Relaxed structures: Fm-3m DyH2(110) on Fm-3m CoSi2(110)

1 cell of DyH2(110) on 1 of CoSi2(110), with [1-10] along [1-10]; the film is strained by +2.7% and +2.7% in the plane and −1.1% along its normal. The learned potential PET-MAD placed the film on the substrate, for up to three pairs of terminations. DFT then relaxed up to 6 Å on each side of the interface, with the rest of the substrate held and the rest of the film rigid, and the same atoms of each slab alone.

The interface (7 Co, 7 Dy, 14 H and 14 Si atoms), relaxed in r2SCAN+rVV10:
42
Lattice="3.7533 0 0 0 5.3079 0 0 0 38.4" pbc="T T F"
Co 3.749 0.003 7.431
Si 1.874 1.279 7.5
Si 1.873 4.032 7.494
Si 0 1.322 9.274
Co 1.876 2.656 9.3
Si 0 3.993 9.274
Co 3.751 0.001 11.141
Si 1.876 1.327 11.174
Si 1.876 3.986 11.175
Si 0 1.327 13.025
Co 1.877 2.654 13.025
Si 0 3.981 13.025
Co 0.001 0.001 14.904
Si 1.878 1.327 14.893
Si 1.878 3.986 14.901
Si 0.002 1.325 16.738
Co 1.879 2.652 16.826
Si 0.002 3.997 16.764
Si 1.879 1.188 18.502
Si 1.879 4.127 18.573
Co 0.002 0.023 18.657
H 1.88 1.704 20.099
Dy 0.003 2.696 20.115
Dy 1.88 0.008 21.522
H 1.88 3.084 21.551
H 0.004 1.332 21.816
H 0.004 4.244 21.838
H 1.881 1.425 23.475
Dy 0.004 2.786 23.515
H 1.881 4.144 23.512
Dy 1.881 0.134 25.299
H 0.004 1.445 25.298
H 0.005 4.131 25.301
H 1.881 1.458 27.118
Dy 0.006 2.787 27.105
H 1.881 4.12 27.114
H 0.006 1.416 28.925
H 0.009 4.16 28.93
Dy 1.886 0.132 28.995
Dy 0.015 2.785 30.553
H 1.892 1.56 30.862
H 1.888 4.015 30.865

The strained slab of Fm-3m DyH2(110) alone (7 Dy and 14 H atoms), relaxed in r2SCAN+rVV10:
21
Lattice="3.7533 0 0 0 5.3079 0 0 0 25.6" pbc="T T F"
H 1.885 1.532 7.324
H 1.885 4.021 7.324
Dy 0.009 2.777 7.591
Dy 1.884 0.122 9.156
H 0.007 1.39 9.196
H 0.007 4.163 9.196
H 1.883 1.448 11.005
Dy 0.006 2.776 10.994
H 1.883 4.104 11.005
Dy 1.881 0.122 12.801
H 0.004 1.433 12.799
H 0.006 4.118 12.802
H 1.882 1.445 14.619
Dy 0.006 2.774 14.606
H 1.882 4.107 14.615
H 0.006 1.404 16.427
H 0.009 4.148 16.431
Dy 1.887 0.12 16.497
Dy 0.016 2.772 18.054
H 1.893 1.548 18.363
H 1.888 4.003 18.366
